Relaxed structures: Pbcn W2C(010) on I4/mcm Mo5Ge3(100)

2 cells of W2C(010) on 1 of Mo5Ge3(100), with [001] along [001]; the film is strained by +4.5% and −4.6% in the plane and −0.3% along its normal. The learned potential PET-MAD placed the film on the substrate, for up to three pairs of terminations. DFT then relaxed up to 6 Å on each side of the interface, with the rest of the substrate held and the rest of the film rigid, and the same atoms of each slab alone.

The interface (16 C, 18 Ge, 30 Mo and 32 W atoms), relaxed in r2SCAN+rVV10:
96
Lattice="4.953 0 0 0 9.8316 0 0 0 40.32" pbc="T T F"
Mo 2.479 4.233 6.844
Mo 0.002 5.597 6.843
Ge 0.006 3.061 7.342
Ge 2.48 6.77 7.341
Mo 2.477 2.28 8.466
Mo 0.001 7.553 8.463
Ge 1.24 0 8.92
Ge 3.717 0.003 8.92
Mo 1.242 4.918 9.122
Mo 3.717 4.919 9.122
Mo 0 2.252 9.845
Mo 2.478 7.584 9.844
Ge 2.478 3.252 10.803
Ge 0.004 6.584 10.803
Mo 2.474 0.705 11.324
Mo 0.003 9.127 11.32
Mo 0 4.154 11.78
Mo 2.48 5.678 11.78
Ge 0 1.651 12.373
Ge 2.477 8.18 12.373
Mo 2.477 2.657 13.264
Mo 0 7.174 13.264
Mo 1.238 0 14.025
Mo 3.715 0 14.025
Ge 1.238 4.916 14.025
Ge 3.715 4.916 14.025
Mo 0 2.657 14.785
Mo 2.477 7.174 14.785
Ge 2.477 1.651 15.676
Ge 0 8.18 15.676
Mo 2.498 4.122 16.273
Mo 4.931 5.709 16.273
Mo 4.909 0.69 16.741
Mo 2.52 9.14 16.742
Ge 0.046 3.24 17.251
Ge 2.429 6.59 17.252
Mo 2.542 2.162 18.192
Mo 4.886 7.668 18.193
Mo 3.715 4.915 18.84
Mo 1.238 4.914 18.889
Ge 1.239 9.83 19.02
Mo 4.902 2.144 19.568
Mo 2.527 7.684 19.569
Ge 2.591 3.217 20.489
Ge 4.838 6.611 20.49
Ge 3.715 9.829 20.452
Mo 0.195 3.904 21.485
Mo 2.281 5.919 21.485
W 4.439 1.331 22.685
C 1.14 2.468 22.735
C 1.337 7.355 22.735
W 2.992 8.491 22.684
W 2.798 3.653 22.993
W 4.632 6.17 22.993
W 2.02 1.189 24.163
W 0.458 8.633 24.163
C 3.715 9.827 24.185
W 0.383 3.621 24.42
C 3.715 4.911 24.414
W 2.095 6.201 24.421
W 4.526 1.259 25.758
W 2.905 8.563 25.758
C 1.239 9.827 25.758
W 2.88 3.652 25.876
C 1.239 4.911 25.864
W 4.551 6.171 25.877
W 2.044 1.195 27.295
W 0.433 8.627 27.295
C 3.721 2.414 27.362
W 0.401 3.705 27.367
W 2.076 6.117 27.368
C 3.71 7.408 27.362
C 1.239 2.454 28.818
C 1.239 7.369 28.818
W 4.529 1.182 28.857
W 2.902 3.724 28.856
W 4.529 6.098 28.857
W 2.902 8.639 28.856
W 2.049 1.257 30.354
W 0.425 3.648 30.351
C 3.715 4.914 30.379
W 2.049 6.173 30.354
W 0.425 8.564 30.351
C 3.715 9.829 30.379
W 4.536 1.261 31.871
W 2.896 3.649 31.868
C 1.236 4.909 31.88
W 4.536 6.177 31.871
W 2.896 8.565 31.868
C 1.236 9.824 31.88
W 2.081 1.399 33.211
W 0.397 3.508 33.213
W 2.081 6.315 33.211
W 0.397 8.424 33.213
C 3.711 2.459 33.511
C 3.711 7.375 33.511

The strained slab of Pbcn W2C(010) alone (16 C and 32 W atoms), relaxed in r2SCAN+rVV10:
48
Lattice="4.953 0 0 0 9.8316 0 0 0 24" pbc="T T F"
C 1.236 2.451 6.565
C 1.236 7.367 6.565
W 4.528 1.436 6.835
W 2.9 3.463 6.835
W 4.528 6.352 6.835
W 2.9 8.379 6.835
C 3.714 4.908 8.13
C 3.714 9.824 8.13
W 2.062 1.265 8.259
W 0.413 3.635 8.26
W 2.062 6.181 8.259
W 0.413 8.551 8.26
W 4.539 1.254 9.699
W 2.889 3.648 9.699
C 1.238 4.909 9.724
W 4.539 6.169 9.699
W 2.889 8.564 9.699
C 1.238 9.825 9.724
W 2.055 1.204 11.227
W 0.42 3.696 11.226
W 2.055 6.12 11.227
W 0.42 8.612 11.226
C 3.714 2.45 11.259
C 3.714 7.366 11.259
C 1.237 2.451 12.724
C 1.237 7.367 12.724
W 4.527 1.179 12.764
W 2.901 3.721 12.763
W 4.527 6.095 12.764
W 2.901 8.637 12.763
W 2.047 1.254 14.26
W 0.424 3.645 14.257
C 3.713 4.911 14.285
W 2.047 6.17 14.26
W 0.424 8.561 14.257
C 3.713 9.827 14.285
W 4.534 1.258 15.777
W 2.895 3.646 15.774
C 1.235 4.906 15.786
W 4.534 6.174 15.777
W 2.895 8.562 15.774
C 1.235 9.822 15.786
W 2.08 1.397 17.117
W 0.396 3.505 17.119
W 2.08 6.312 17.117
W 0.396 8.421 17.119
C 3.709 2.457 17.417
C 3.709 7.372 17.417

The interface (16 C, 18 Ge, 30 Mo and 32 W atoms), relaxed in r2SCAN+rVV10:
96
Lattice="4.953 0 0 0 9.8316 0 0 0 40.32" pbc="T T F"
Mo 2.479 4.233 6.854
Mo 0.002 5.597 6.853
Ge 0.006 3.061 7.352
Ge 2.48 6.77 7.351
Mo 2.477 2.28 8.476
Mo 0.001 7.553 8.473
Ge 1.24 0 8.93
Ge 3.717 0.003 8.93
Mo 1.242 4.918 9.132
Mo 3.717 4.919 9.132
Mo 0 2.252 9.855
Mo 2.478 7.584 9.854
Ge 2.478 3.252 10.813
Ge 0.004 6.584 10.813
Mo 2.474 0.705 11.334
Mo 0.003 9.127 11.33
Mo 0 4.154 11.79
Mo 2.48 5.678 11.79
Ge 0 1.651 12.383
Ge 2.477 8.18 12.383
Mo 2.477 2.657 13.274
Mo 0 7.174 13.274
Mo 1.238 0 14.035
Mo 3.715 0 14.035
Ge 1.238 4.916 14.035
Ge 3.715 4.916 14.035
Mo 0 2.657 14.795
Mo 2.477 7.174 14.795
Ge 2.477 1.651 15.686
Ge 0 8.18 15.686
Mo 2.461 4.117 16.285
Mo 0.014 5.714 16.286
Mo 0.038 0.694 16.754
Mo 2.437 9.138 16.754
Ge 4.902 3.242 17.256
Ge 2.526 6.59 17.256
Mo 2.417 2.159 18.21
Mo 0.057 7.673 18.21
Mo 1.236 4.916 18.831
Mo 3.713 4.915 18.905
Ge 3.713 0 19.036
Mo 0.077 2.126 19.562
Mo 2.397 7.704 19.562
Ge 1.236 -0.001 20.49
Ge 2.371 3.228 20.498
Ge 0.101 6.603 20.499
Mo 4.816 3.913 21.436
Mo 2.608 5.916 21.436
C 3.805 2.481 22.737
C 3.616 7.347 22.737
W 0.431 1.224 22.791
W 2.037 8.604 22.791
W 2.221 3.754 23.01
W 0.248 6.074 23.01
W 2.973 1.164 24.177
W 4.448 8.664 24.177
C 1.274 2.387 24.272
C 1.194 7.441 24.273
W 4.591 3.714 24.393
W 2.83 6.114 24.393
W 0.418 1.253 25.839
W 2.05 8.575 25.839
C 3.71 9.83 25.798
W 2.061 3.623 25.858
C 3.711 4.914 25.882
W 0.408 6.205 25.858
W 2.909 1.262 27.323
C 1.234 4.913 27.312
W 4.511 8.567 27.323
C 1.234 9.829 27.311
W 4.523 3.65 27.371
W 2.898 6.178 27.371
W 0.427 1.185 28.853
C 3.71 2.458 28.883
W 2.04 3.728 28.858
W 0.427 6.101 28.853
C 3.71 7.374 28.883
W 2.04 8.644 28.858
W 2.905 1.178 30.348
C 1.234 2.455 30.339
W 2.905 6.093 30.348
C 1.234 7.371 30.339
W 4.516 3.732 30.351
W 4.516 8.648 30.351
C 3.712 0 31.933
W 0.395 1.315 31.917
W 2.078 3.594 31.918
C 3.712 4.916 31.933
W 0.395 6.231 31.917
W 2.078 8.51 31.918
W 4.689 3.587 33.148
W 4.689 8.503 33.148
W 2.738 1.324 33.152
W 2.738 6.24 33.152
C 1.232 0.002 33.514
C 1.232 4.918 33.514

The strained slab of Pbcn W2C(010) alone (16 C and 32 W atoms), relaxed in r2SCAN+rVV10:
48
Lattice="4.953 0 0 0 9.8316 0 0 0 24" pbc="T T F"
C 3.706 2.457 6.593
C 3.706 7.373 6.593
W 0.258 1.146 6.948
W 2.202 3.768 6.948
W 0.258 6.062 6.948
W 2.202 8.684 6.948
W 2.865 1.14 8.157
C 1.23 2.457 8.166
W 4.548 3.775 8.157
W 2.865 6.056 8.157
C 1.23 7.373 8.166
W 4.548 8.691 8.157
C 3.706 0 9.732
C 3.706 4.915 9.732
W 0.421 1.294 9.759
W 2.038 3.621 9.759
W 0.421 6.21 9.759
W 2.038 8.537 9.759
C 1.23 4.915 11.21
C 1.23 9.83 11.21
W 2.909 1.262 11.252
W 4.504 3.653 11.251
W 2.909 6.177 11.252
W 4.504 8.569 11.251
W 0.422 1.186 12.755
C 3.706 2.459 12.785
W 2.036 3.729 12.76
W 0.422 6.102 12.755
C 3.706 7.375 12.785
W 2.036 8.645 12.76
W 2.901 1.179 14.25
C 1.23 2.456 14.241
W 2.901 6.095 14.25
C 1.23 7.372 14.241
W 4.511 3.734 14.253
W 4.511 8.649 14.253
C 3.708 0.001 15.835
W 0.391 1.317 15.819
W 2.074 3.595 15.82
C 3.708 4.917 15.835
W 0.391 6.233 15.819
W 2.074 8.511 15.82
W 2.734 1.325 17.053
W 4.685 3.588 17.05
W 2.734 6.241 17.053
W 4.685 8.504 17.05
C 1.228 0.003 17.416
C 1.228 4.919 17.416
